Relaxed surfaces of Co3Ge2Si (P1)

Miller indices refer to the conventional cell with roughly a = 4.6 Å, b = 4.6 Å, c = 13.7 Å, alpha = 90.5°, beta = 90.2°, gamma = 90.3°. A slab's termination, or an adsorbate's site, needn't be the most stable one. Unless it was free, the lattice is the bulk crystal's, which may come from another functional.

A (001) slab (12 Co, 8 Ge and 4 Si atoms), relaxed in r2SCAN with the first 16 atoms held:
24
Lattice="4.5125 0 0 -0.0168 4.5172 0 0 0 26.2573" pbc="T T F"
Ge 3.63 2.294 5.738
Co 4.467 0.035 5.97
Si 2.156 4.466 6.536
Co 1.296 2.3 6.723
Co 3.503 1.309 7.957
Si 4.37 3.616 8.005
Ge 1.318 1.323 8.832
Co 2.231 3.534 8.899
Co 4.478 4.465 10.172
Ge 3.568 2.145 10.259
Si 2.12 4.388 11.074
Co 1.252 2.233 11.173
Co 3.456 1.195 12.409
Ge 4.375 3.57 12.517
Ge 1.312 1.288 13.352
Co 2.203 3.494 13.457
Co 4.463 4.459 14.736
Ge 3.545 2.139 14.844
Si 2.075 4.352 15.628
Co 1.228 2.13 15.688
Co 3.507 1.134 16.925
Ge 4.378 3.471 17.289
Co 2.145 3.414 17.702
Ge 1.379 1.16 17.939

A (001) slab with N added as an adsorbate (24 Co, 16 Ge, 1 N and 8 Si atoms), relaxed in r2SCAN with the first 32 atoms held:
49
Lattice="4.4957 4.5172 0 -4.5293 4.5172 0 0 0 26.2573" pbc="T T F"
Ge -3.157 5.675 5.83
Ge 1.355 5.675 5.83
Co -2.376 3.41 6.061
Co 2.136 3.41 6.061
Ge -0.145 3.47 6.486
Ge -0.162 7.987 6.486
Co -1.011 1.136 6.845
Co -1.028 5.653 6.845
Co 1.22 2.128 8.078
Si -2.441 4.345 8.132
Si 2.072 4.345 8.132
Co 1.203 6.646 8.078
Ge -0.973 2.115 8.946
Ge -0.99 6.632 8.946
Co -0.052 4.462 9.021
Co -0.069 8.979 9.021
Co -2.309 3.494 10.3
Co 2.203 3.494 10.3
Ge -3.217 5.805 10.405
Ge 1.295 5.805 10.405
Ge -0.138 3.57 11.24
Ge -0.154 8.087 11.24
Co -1.057 1.195 11.348
Co -1.073 5.712 11.348
Co 1.252 2.233 12.584
Co 1.236 6.751 12.584
Si -2.392 4.388 12.683
Si 2.12 4.388 12.683
Ge -0.945 2.145 13.498
Ge -0.961 6.663 13.498
Co -0.034 4.465 13.585
Co -0.051 8.982 13.585
Co 2.228 3.536 14.849
Co -2.256 3.544 14.87
Ge -3.199 5.832 14.937
Ge 1.314 5.829 14.923
Si -0.189 8.153 15.733
Co -0.995 1.332 15.79
Si -0.102 3.612 15.775
Co -1.04 5.761 15.829
Co 1.186 6.852 16.948
Co 1.347 2.269 17.062
Si 2.186 4.467 17.189
Si -2.418 4.479 17.321
Co 4.394 4.506 17.822
Co 0.068 4.658 17.824
Ge -0.935 6.838 18.042
Ge -0.732 2.142 18.101
N -1.411 3.785 18.593

A (001) slab with N added as an adsorbate (24 Co, 16 Ge, 1 N and 8 Si atoms), relaxed in r2SCAN with the first 32 atoms held:
49
Lattice="4.4957 4.5172 0 -4.5293 4.5172 0 0 0 26.2573" pbc="T T F"
Ge -3.157 5.675 5.83
Ge 1.355 5.675 5.83
Co -2.376 3.41 6.061
Co 2.136 3.41 6.061
Ge -0.145 3.47 6.486
Ge -0.162 7.987 6.486
Co -1.011 1.136 6.845
Co -1.028 5.653 6.845
Co 1.22 2.128 8.078
Si -2.441 4.345 8.132
Si 2.072 4.345 8.132
Co 1.203 6.646 8.078
Ge -0.973 2.115 8.946
Ge -0.99 6.632 8.946
Co -0.052 4.462 9.021
Co -0.069 8.979 9.021
Co -2.309 3.494 10.3
Co 2.203 3.494 10.3
Ge -3.217 5.805 10.405
Ge 1.295 5.805 10.405
Ge -0.138 3.57 11.24
Ge -0.154 8.087 11.24
Co -1.057 1.195 11.348
Co -1.073 5.712 11.348
Co 1.252 2.233 12.584
Co 1.236 6.751 12.584
Si -2.392 4.388 12.683
Si 2.12 4.388 12.683
Ge -0.945 2.145 13.498
Ge -0.961 6.663 13.498
Co -0.034 4.465 13.585
Co -0.051 8.982 13.585
Co 2.236 3.534 14.838
Co -2.272 3.551 14.87
Ge -3.199 5.831 14.948
Ge 1.323 5.824 14.925
Si -0.115 3.596 15.736
Co -0.979 1.29 15.818
Co -1.014 5.803 15.8
Si -0.188 8.117 15.785
Co 1.322 2.359 17.039
Co 1.272 6.799 16.994
Si -2.197 4.316 17.237
Si 2.174 4.488 17.233
Co -0.008 4.532 17.795
Co 4.346 4.466 17.909
Ge -0.943 2.303 18.137
Ge -0.839 6.734 18.066
N -3.174 5.401 18.186

A (001) slab with N added as an adsorbate (24 Co, 16 Ge, 1 N and 8 Si atoms), relaxed in r2SCAN with the first 32 atoms held:
49
Lattice="4.4957 4.5172 0 -4.5293 4.5172 0 0 0 26.2573" pbc="T T F"
Ge -3.157 5.675 5.83
Ge 1.355 5.675 5.83
Co -2.376 3.41 6.061
Co 2.136 3.41 6.061
Ge -0.145 3.47 6.486
Ge -0.162 7.987 6.486
Co -1.011 1.136 6.845
Co -1.028 5.653 6.845
Co 1.22 2.128 8.078
Si -2.441 4.345 8.132
Si 2.072 4.345 8.132
Co 1.203 6.646 8.078
Ge -0.973 2.115 8.946
Ge -0.99 6.632 8.946
Co -0.052 4.462 9.021
Co -0.069 8.979 9.021
Co -2.309 3.494 10.3
Co 2.203 3.494 10.3
Ge -3.217 5.805 10.405
Ge 1.295 5.805 10.405
Ge -0.138 3.57 11.24
Ge -0.154 8.087 11.24
Co -1.057 1.195 11.348
Co -1.073 5.712 11.348
Co 1.252 2.233 12.584
Co 1.236 6.751 12.584
Si -2.392 4.388 12.683
Si 2.12 4.388 12.683
Ge -0.945 2.145 13.498
Ge -0.961 6.663 13.498
Co -0.034 4.465 13.585
Co -0.051 8.982 13.585
Co -2.288 3.535 14.847
Co 2.231 3.549 14.865
Ge 1.307 5.845 14.912
Ge -3.2 5.829 14.957
Si -0.165 3.611 15.746
Co -0.978 1.277 15.803
Co -1.028 5.794 15.79
Si -0.153 8.1 15.761
Co 1.307 6.779 17.041
Co 1.269 2.37 17.052
Si -2.36 4.437 17.247
Si 2.088 4.558 17.17
Co -0.143 4.42 17.848
Co -0.053 9.004 17.837
Ge -0.924 2.226 18.062
Ge -0.688 6.583 18.172
N 2.64 3.442 18.394

A (001) slab with O added as an adsorbate (24 Co, 16 Ge, 1 O and 8 Si atoms), relaxed in r2SCAN with the first 32 atoms held:
49
Lattice="4.4957 4.5172 0 -4.5293 4.5172 0 0 0 26.2573" pbc="T T F"
Ge -3.157 5.675 5.83
Ge 1.355 5.675 5.83
Co -2.376 3.41 6.061
Co 2.136 3.41 6.061
Ge -0.145 3.47 6.486
Ge -0.162 7.987 6.486
Co -1.011 1.136 6.845
Co -1.028 5.653 6.845
Co 1.22 2.128 8.078
Si -2.441 4.345 8.132
Si 2.072 4.345 8.132
Co 1.203 6.646 8.078
Ge -0.973 2.115 8.946
Ge -0.99 6.632 8.946
Co -0.052 4.462 9.021
Co -0.069 8.979 9.021
Co -2.309 3.494 10.3
Co 2.203 3.494 10.3
Ge -3.217 5.805 10.405
Ge 1.295 5.805 10.405
Ge -0.138 3.57 11.24
Ge -0.154 8.087 11.24
Co -1.057 1.195 11.348
Co -1.073 5.712 11.348
Co 1.252 2.233 12.584
Co 1.236 6.751 12.584
Si -2.392 4.388 12.683
Si 2.12 4.388 12.683
Ge -0.945 2.145 13.498
Ge -0.961 6.663 13.498
Co -0.034 4.465 13.585
Co -0.051 8.982 13.585
Co -2.28 3.533 14.839
Co 2.245 3.552 14.87
Ge -3.193 5.825 14.93
Ge 1.309 5.83 14.966
Si -0.111 8.11 15.741
Co -1.002 1.268 15.806
Si -0.166 3.624 15.76
Co -1.002 5.839 15.798
Co 1.294 2.323 16.988
Co 1.33 6.863 17.065
Si -2.315 4.466 17.232
Si 2.335 4.332 17.276
Co -4.495 4.548 17.787
Co -0.163 4.509 17.844
Ge -0.822 2.275 17.995
Ge -0.946 6.829 18.083
O 1.471 5.303 18.328

A (001) slab with O added as an adsorbate (24 Co, 16 Ge, 1 O and 8 Si atoms), relaxed in r2SCAN with the first 32 atoms held:
49
Lattice="4.4957 4.5172 0 -4.5293 4.5172 0 0 0 26.2573" pbc="T T F"
Ge -3.157 5.675 5.83
Ge 1.355 5.675 5.83
Co -2.376 3.41 6.061
Co 2.136 3.41 6.061
Ge -0.145 3.47 6.486
Ge -0.162 7.987 6.486
Co -1.011 1.136 6.845
Co -1.028 5.653 6.845
Co 1.22 2.128 8.078
Si -2.441 4.345 8.132
Si 2.072 4.345 8.132
Co 1.203 6.646 8.078
Ge -0.973 2.115 8.946
Ge -0.99 6.632 8.946
Co -0.052 4.462 9.021
Co -0.069 8.979 9.021
Co -2.309 3.494 10.3
Co 2.203 3.494 10.3
Ge -3.217 5.805 10.405
Ge 1.295 5.805 10.405
Ge -0.138 3.57 11.24
Ge -0.154 8.087 11.24
Co -1.057 1.195 11.348
Co -1.073 5.712 11.348
Co 1.252 2.233 12.584
Co 1.236 6.751 12.584
Si -2.392 4.388 12.683
Si 2.12 4.388 12.683
Ge -0.945 2.145 13.498
Ge -0.961 6.663 13.498
Co -0.034 4.465 13.585
Co -0.051 8.982 13.585
Co -2.277 3.529 14.825
Co 2.251 3.534 14.845
Ge -3.182 5.81 14.946
Ge 1.28 5.843 14.98
Si -0.128 8.147 15.727
Co -1.025 1.295 15.786
Si -0.163 3.586 15.762
Co -1.019 5.741 15.872
Co 1.271 2.287 17.003
Co 1.279 6.907 17.098
Si 2.156 4.456 17.18
Si -2.396 4.585 17.554
Co 4.385 4.529 17.805
Co 0.043 4.408 17.88
Ge -0.909 2.212 18.015
Ge -0.956 6.85 17.985
O -1.423 5.16 18.879

A (001) slab (24 Co, 16 Ge and 8 Si atoms), relaxed in HSE06+D4 with the first 32 atoms held:
48
Lattice="4.4957 4.5172 0 -4.5293 4.5172 0 0 0 26.2573" pbc="T T F"
Ge -3.157 5.675 5.83
Ge 1.355 5.675 5.83
Co -2.376 3.41 6.061
Co 2.136 3.41 6.061
Ge -0.145 3.47 6.486
Ge -0.162 7.987 6.486
Co -1.011 1.136 6.845
Co -1.028 5.653 6.845
Co 1.22 2.128 8.078
Si -2.441 4.345 8.132
Si 2.072 4.345 8.132
Co 1.203 6.646 8.078
Ge -0.973 2.115 8.946
Ge -0.99 6.632 8.946
Co -0.052 4.462 9.021
Co -0.069 8.979 9.021
Co -2.309 3.494 10.3
Co 2.203 3.494 10.3
Ge -3.217 5.805 10.405
Ge 1.295 5.805 10.405
Ge -0.138 3.57 11.24
Ge -0.154 8.087 11.24
Co -1.057 1.195 11.348
Co -1.073 5.712 11.348
Co 1.252 2.233 12.584
Co 1.236 6.751 12.584
Si -2.392 4.388 12.683
Si 2.12 4.388 12.683
Ge -0.945 2.145 13.498
Ge -0.961 6.663 13.498
Co -0.034 4.465 13.585
Co -0.051 8.982 13.585
Co -2.275 3.532 14.828
Co 2.238 3.532 14.828
Ge 1.311 1.323 14.891
Ge 1.294 5.84 14.891
Si -0.147 3.649 15.69
Si -0.164 8.167 15.69
Co -1.025 1.355 15.765
Co -1.042 5.872 15.765
Co 1.269 2.328 16.939
Co 1.252 6.845 16.939
Si -2.376 4.479 17.155
Si 2.136 4.479 17.155
Co -0.072 0.087 17.686
Co -0.089 4.604 17.686
Ge -0.904 2.35 17.908
Ge -0.921 6.868 17.908

A (001) slab with N added as an adsorbate (24 Co, 16 Ge, 1 N and 8 Si atoms), relaxed in HSE06+D4 with the first 32 atoms held:
49
Lattice="4.4957 4.5172 0 -4.5293 4.5172 0 0 0 26.2573" pbc="T T F"
Ge -3.157 5.675 5.83
Ge 1.355 5.675 5.83
Co -2.376 3.41 6.061
Co 2.136 3.41 6.061
Ge -0.145 3.47 6.486
Ge -0.162 7.987 6.486
Co -1.011 1.136 6.845
Co -1.028 5.653 6.845
Co 1.22 2.128 8.078
Si -2.441 4.345 8.132
Si 2.072 4.345 8.132
Co 1.203 6.646 8.078
Ge -0.973 2.115 8.946
Ge -0.99 6.632 8.946
Co -0.052 4.462 9.021
Co -0.069 8.979 9.021
Co -2.309 3.494 10.3
Co 2.203 3.494 10.3
Ge -3.217 5.805 10.405
Ge 1.295 5.805 10.405
Ge -0.138 3.57 11.24
Ge -0.154 8.087 11.24
Co -1.057 1.195 11.348
Co -1.073 5.712 11.348
Co 1.252 2.233 12.584
Co 1.236 6.751 12.584
Si -2.392 4.388 12.683
Si 2.12 4.388 12.683
Ge -0.945 2.145 13.498
Ge -0.961 6.663 13.498
Co -0.034 4.465 13.585
Co -0.051 8.982 13.585
Co -2.278 3.516 14.814
Co 2.211 3.577 14.826
Ge 1.306 5.856 14.849
Ge -3.203 5.838 14.896
Si -0.161 3.64 15.667
Co -1.045 5.791 15.706
Si -0.174 8.088 15.677
Co -0.965 1.242 15.788
Co 1.246 6.791 16.946
Co 1.182 2.36 16.99
Si -2.403 4.434 17.145
Si 2.002 4.564 17.092
Co -0.194 4.434 17.762
Co 4.404 4.524 17.785
Ge -1.019 2.261 17.927
Ge -0.786 6.574 17.968
N 2.659 3.492 18.299

A (001) slab with N added as an adsorbate (24 Co, 16 Ge, 1 N and 8 Si atoms), relaxed in HSE06+D4 with the first 32 atoms held:
49
Lattice="4.4957 4.5172 0 -4.5293 4.5172 0 0 0 26.2573" pbc="T T F"
Ge -3.157 5.675 5.83
Ge 1.355 5.675 5.83
Co -2.376 3.41 6.061
Co 2.136 3.41 6.061
Ge -0.145 3.47 6.486
Ge -0.162 7.987 6.486
Co -1.011 1.136 6.845
Co -1.028 5.653 6.845
Co 1.22 2.128 8.078
Si -2.441 4.345 8.132
Si 2.072 4.345 8.132
Co 1.203 6.646 8.078
Ge -0.973 2.115 8.946
Ge -0.99 6.632 8.946
Co -0.052 4.462 9.021
Co -0.069 8.979 9.021
Co -2.309 3.494 10.3
Co 2.203 3.494 10.3
Ge -3.217 5.805 10.405
Ge 1.295 5.805 10.405
Ge -0.138 3.57 11.24
Ge -0.154 8.087 11.24
Co -1.057 1.195 11.348
Co -1.073 5.712 11.348
Co 1.252 2.233 12.584
Co 1.236 6.751 12.584
Si -2.392 4.388 12.683
Si 2.12 4.388 12.683
Ge -0.945 2.145 13.498
Ge -0.961 6.663 13.498
Co -0.034 4.465 13.585
Co -0.051 8.982 13.585
Co -2.271 3.546 14.835
Co 2.237 3.539 14.811
Ge 1.317 5.831 14.857
Ge -3.198 5.85 14.878
Co -1 1.369 15.728
Si -0.105 3.621 15.705
Si -0.197 8.187 15.67
Co -1.046 5.726 15.788
Co 1.122 6.834 16.837
Co 1.321 2.286 16.97
Si 2.139 4.484 17.064
Si -2.497 4.492 17.253
Co 4.327 4.549 17.741
Co 0.032 4.687 17.767
Ge -0.78 2.187 17.937
Ge -0.985 6.846 17.892
N -1.461 3.799 18.473

A (001) slab with O added as an adsorbate (24 Co, 16 Ge, 1 O and 8 Si atoms), relaxed in HSE06+D4 with the first 32 atoms held:
49
Lattice="4.4957 4.5172 0 -4.5293 4.5172 0 0 0 26.2573" pbc="T T F"
Ge -3.157 5.675 5.83
Ge 1.355 5.675 5.83
Co -2.376 3.41 6.061
Co 2.136 3.41 6.061
Ge -0.145 3.47 6.486
Ge -0.162 7.987 6.486
Co -1.011 1.136 6.845
Co -1.028 5.653 6.845
Co 1.22 2.128 8.078
Si -2.441 4.345 8.132
Si 2.072 4.345 8.132
Co 1.203 6.646 8.078
Ge -0.973 2.115 8.946
Ge -0.99 6.632 8.946
Co -0.052 4.462 9.021
Co -0.069 8.979 9.021
Co -2.309 3.494 10.3
Co 2.203 3.494 10.3
Ge -3.217 5.805 10.405
Ge 1.295 5.805 10.405
Ge -0.138 3.57 11.24
Ge -0.154 8.087 11.24
Co -1.057 1.195 11.348
Co -1.073 5.712 11.348
Co 1.252 2.233 12.584
Co 1.236 6.751 12.584
Si -2.392 4.388 12.683
Si 2.12 4.388 12.683
Ge -0.945 2.145 13.498
Ge -0.961 6.663 13.498
Co -0.034 4.465 13.585
Co -0.051 8.982 13.585
Co -2.257 3.524 14.827
Co 2.253 3.562 14.835
Ge -3.187 5.836 14.882
Ge 1.317 5.823 14.885
Si -0.144 3.659 15.71
Co -1 5.841 15.743
Si -0.118 8.119 15.665
Co -1.004 1.333 15.759
Co 1.288 2.353 16.901
Co 1.342 6.865 16.926
Si 2.318 4.359 17.173
Si -2.329 4.468 17.155
Co 0 0.049 17.676
Co -0.187 4.511 17.8
Ge -0.795 2.284 17.91
Ge -0.956 6.855 17.945
O 1.431 5.375 18.156

A (001) slab (12 Co, 8 Ge and 4 Si atoms), relaxed in RPBE with the first 12 atoms held:
24
Lattice="4.5994 0 0 -0.0201 4.6053 0 0 0 26.5053" pbc="T T F"
Ge 3.704 2.342 5.715
Co 4.563 0.037 5.979
Si 2.201 4.555 6.549
Co 1.319 2.364 6.735
Co 3.566 1.333 7.988
Si 4.447 3.684 8.046
Ge 1.341 1.344 8.861
Co 2.281 3.605 8.966
Co 4.57 4.551 10.247
Ge 3.636 2.18 10.344
Si 2.153 4.464 11.169
Co 1.269 2.28 11.282
Co 3.505 1.204 12.519
Ge 4.452 3.635 12.653
Ge 1.337 1.312 13.498
Co 2.248 3.557 13.614
Co 4.55 4.546 14.901
Ge 3.611 2.175 15.024
Si 2.102 4.431 15.819
Co 1.244 2.165 15.882
Co 3.564 1.138 17.135
Ge 4.46 3.527 17.517
Co 2.185 3.471 17.925
Ge 1.407 1.173 18.19

A (001) slab with H added as an adsorbate (24 Co, 16 Ge, 1 H and 8 Si atoms), relaxed in RPBE with the first 24 atoms held:
49
Lattice="4.5792 4.6053 0 -4.6195 4.6053 0 0 0 26.5053" pbc="T T F"
Ge -0.895 2.342 5.715
Ge -0.915 6.948 5.715
Co -0.036 0.037 5.979
Co -0.056 4.643 5.979
Si -2.398 4.555 6.549
Si 2.201 4.555 6.549
Co 1.319 2.364 6.735
Co 1.299 6.969 6.735
Co -1.033 1.333 7.988
Si -0.152 3.684 8.046
Co -1.053 5.938 7.988
Si -0.172 8.289 8.046
Ge -3.278 5.949 8.861
Ge 1.321 5.949 8.861
Co -2.318 3.605 8.966
Co 2.281 3.605 8.966
Co -0.029 4.551 10.247
Co -0.049 9.157 10.247
Ge -0.963 2.18 10.344
Ge -0.983 6.785 10.344
Si -2.446 4.464 11.169
Si 2.153 4.464 11.169
Co 1.269 2.28 11.282
Co 1.249 6.886 11.282
Co -1.096 1.202 12.516
Co -1.115 5.808 12.516
Ge -0.148 3.634 12.651
Ge -0.168 8.238 12.656
Ge -3.277 5.917 13.5
Ge 1.322 5.916 13.499
Co -2.352 3.558 13.615
Co 2.25 3.552 13.619
Co -0.045 4.545 14.889
Co -0.065 9.161 14.896
Ge -0.984 2.181 15.025
Ge -1.012 6.779 15.041
Si -2.514 4.419 15.838
Si 2.099 4.412 15.835
Co 1.254 2.176 15.897
Co 1.21 6.763 15.874
Co -1.057 1.134 17.111
Co -1.044 5.699 17.14
Ge -0.15 3.474 17.583
Ge -0.194 8.13 17.572
Co -2.442 3.441 17.942
Co 2.165 3.39 18.031
Ge 1.379 5.738 18.182
Ge -3.189 5.757 18.255
H 2.411 3.58 19.502

A (001) slab with H added as an adsorbate (24 Co, 16 Ge, 1 H and 8 Si atoms), relaxed in RPBE with the first 24 atoms held:
49
Lattice="4.5792 4.6053 0 -4.6195 4.6053 0 0 0 26.5053" pbc="T T F"
Ge -3.214 5.774 5.816
Ge 1.386 5.774 5.816
Co -2.416 3.465 6.083
Co 2.183 3.465 6.083
Ge -0.142 3.522 6.489
Ge -0.162 8.127 6.489
Co -1.036 1.132 6.872
Co -1.057 5.737 6.872
Co 1.242 2.16 8.125
Co 1.222 6.766 8.125
Si -2.497 4.426 8.187
Si 2.102 4.426 8.187
Ge -0.99 2.169 8.982
Ge -1.01 6.774 8.982
Co -0.05 4.539 9.105
Co -0.071 9.145 9.105
Co -2.353 3.55 10.391
Co 2.246 3.55 10.391
Ge -3.286 5.912 10.511
Ge 1.313 5.912 10.511
Ge -0.148 3.631 11.356
Ge -0.168 8.237 11.356
Co -1.092 1.198 11.483
Co -1.112 5.804 11.483
Co 1.266 2.277 12.726
Co 1.249 6.88 12.725
Si -2.444 4.46 12.835
Si 2.15 4.466 12.84
Ge -0.966 2.172 13.66
Ge -0.98 6.78 13.654
Co -0.027 4.547 13.766
Co -0.047 9.148 13.756
Co -2.327 3.596 15.034
Co 2.289 3.595 15.031
Ge -3.274 5.936 15.135
Ge 1.315 5.946 15.17
Si -0.154 8.28 15.948
Co -1.044 1.325 16.026
Si -0.168 3.681 15.955
Co -1.051 5.94 16.023
Co 1.293 2.356 17.239
Co 1.308 7.004 17.31
Si 2.276 4.446 17.415
Si -2.371 4.575 17.479
Co 4.544 4.633 18.019
Co 0.015 4.681 18.019
Ge -0.884 2.354 18.296
Ge -0.955 6.963 18.337
H 1.255 5.693 18.448

A (001) slab with H added as an adsorbate (24 Co, 16 Ge, 1 H and 8 Si atoms), relaxed in RPBE with the first 24 atoms held:
49
Lattice="4.5792 4.6053 0 -4.6195 4.6053 0 0 0 26.5053" pbc="T T F"
Ge -3.214 5.774 5.816
Ge 1.386 5.774 5.816
Co -2.416 3.465 6.083
Co 2.183 3.465 6.083
Ge -0.142 3.522 6.489
Ge -0.162 8.127 6.489
Co -1.036 1.132 6.872
Co -1.057 5.737 6.872
Co 1.242 2.16 8.125
Co 1.222 6.766 8.125
Si -2.497 4.426 8.187
Si 2.102 4.426 8.187
Ge -0.99 2.169 8.982
Ge -1.01 6.774 8.982
Co -0.05 4.539 9.105
Co -0.071 9.145 9.105
Co -2.353 3.55 10.391
Co 2.246 3.55 10.391
Ge -3.286 5.912 10.511
Ge 1.313 5.912 10.511
Ge -0.148 3.631 11.356
Ge -0.168 8.237 11.356
Co -1.092 1.198 11.483
Co -1.112 5.804 11.483
Co 1.266 2.276 12.722
Co 1.247 6.882 12.721
Si -2.447 4.462 12.838
Si 2.155 4.462 12.842
Ge -0.961 2.175 13.659
Ge -0.979 6.781 13.659
Co -0.02 4.547 13.764
Co -0.05 9.149 13.766
Co -2.307 3.602 15.03
Co 2.286 3.591 15.042
Ge -3.272 5.94 15.136
Ge 1.319 5.95 15.155
Co -1.05 1.333 16.022
Si -0.141 3.687 15.97
Co -1.038 5.917 16.027
Si -0.192 8.296 15.979
Co 1.31 2.345 17.25
Co 1.291 7.011 17.268
Si -2.41 4.588 17.475
Si 2.174 4.552 17.496
Co -0.063 4.699 18.109
Co 4.508 4.66 18.058
Ge -0.891 2.377 18.295
Ge -0.911 6.94 18.348
H 0.324 4.495 19.547

A (001) slab with O added as an adsorbate (24 Co, 16 Ge, 1 O and 8 Si atoms), relaxed in RPBE with the first 24 atoms held:
49
Lattice="4.5792 4.6053 0 -4.6195 4.6053 0 0 0 26.5053" pbc="T T F"
Ge -3.214 5.774 5.816
Ge 1.386 5.774 5.816
Co -2.416 3.465 6.083
Co 2.183 3.465 6.083
Ge -0.142 3.522 6.489
Ge -0.162 8.127 6.489
Co -1.036 1.132 6.872
Co -1.057 5.737 6.872
Co 1.242 2.16 8.125
Co 1.222 6.766 8.125
Si -2.497 4.426 8.187
Si 2.102 4.426 8.187
Ge -0.99 2.169 8.982
Ge -1.01 6.774 8.982
Co -0.05 4.539 9.105
Co -0.071 9.145 9.105
Co -2.353 3.55 10.391
Co 2.246 3.55 10.391
Ge -3.286 5.912 10.511
Ge 1.313 5.912 10.511
Ge -0.148 3.631 11.356
Ge -0.168 8.237 11.356
Co -1.092 1.198 11.483
Co -1.112 5.804 11.483
Co 1.271 2.279 12.727
Co 1.248 6.878 12.726
Si -2.444 4.458 12.829
Si 2.151 4.467 12.846
Ge -0.957 2.168 13.661
Ge -0.98 6.783 13.658
Co -0.028 4.547 13.771
Co -0.047 9.142 13.757
Co -2.32 3.591 15.015
Co 2.293 3.612 15.05
Ge -3.256 5.935 15.122
Ge 1.332 5.941 15.169
Si -0.126 8.261 15.947
Co -1.026 1.283 16.017
Si -0.174 3.684 15.963
Co -1.033 5.942 16.007
Co 1.324 2.374 17.215
Co 1.336 7.007 17.296
Si 2.375 4.422 17.515
Si -2.358 4.55 17.457
Co -4.579 4.638 18.021
Co -0.158 4.597 18.069
Ge -0.829 2.322 18.25
Ge -0.963 6.958 18.349
O 1.504 5.394 18.61

A (001) slab with O added as an adsorbate (24 Co, 16 Ge, 1 O and 8 Si atoms), relaxed in RPBE with the first 24 atoms held:
49
Lattice="4.5792 4.6053 0 -4.6195 4.6053 0 0 0 26.5053" pbc="T T F"
Ge -3.214 5.774 5.816
Ge 1.386 5.774 5.816
Co -2.416 3.465 6.083
Co 2.183 3.465 6.083
Ge -0.142 3.522 6.489
Ge -0.162 8.127 6.489
Co -1.036 1.132 6.872
Co -1.057 5.737 6.872
Co 1.242 2.16 8.125
Co 1.222 6.766 8.125
Si -2.497 4.426 8.187
Si 2.102 4.426 8.187
Ge -0.99 2.169 8.982
Ge -1.01 6.774 8.982
Co -0.05 4.539 9.105
Co -0.071 9.145 9.105
Co -2.353 3.55 10.391
Co 2.246 3.55 10.391
Ge -3.286 5.912 10.511
Ge 1.313 5.912 10.511
Ge -0.148 3.631 11.356
Ge -0.168 8.237 11.356
Co -1.092 1.198 11.483
Co -1.112 5.804 11.483
Co 1.269 2.275 12.728
Co 1.246 6.884 12.725
Si -2.441 4.461 12.847
Si 2.155 4.459 12.832
Ge -0.958 2.183 13.65
Ge -0.987 6.772 13.664
Co -0.026 4.546 13.771
Co -0.046 9.144 13.757
Co 2.273 3.588 15.036
Co -2.275 3.613 15.057
Ge -3.274 5.937 15.148
Ge 1.331 5.954 15.11
Si -0.185 8.288 15.942
Co -1.025 1.333 15.975
Si -0.101 3.7 15.996
Co -1.079 5.879 16.058
Co 1.262 6.976 17.193
Co 1.315 2.298 17.322
Si 2.232 4.505 17.379
Si -2.478 4.562 17.605
Co 4.468 4.609 18.052
Co 0.136 4.756 18.06
Ge -0.941 2.207 18.255
Ge -0.922 6.977 18.29
O -1.456 4.034 18.935
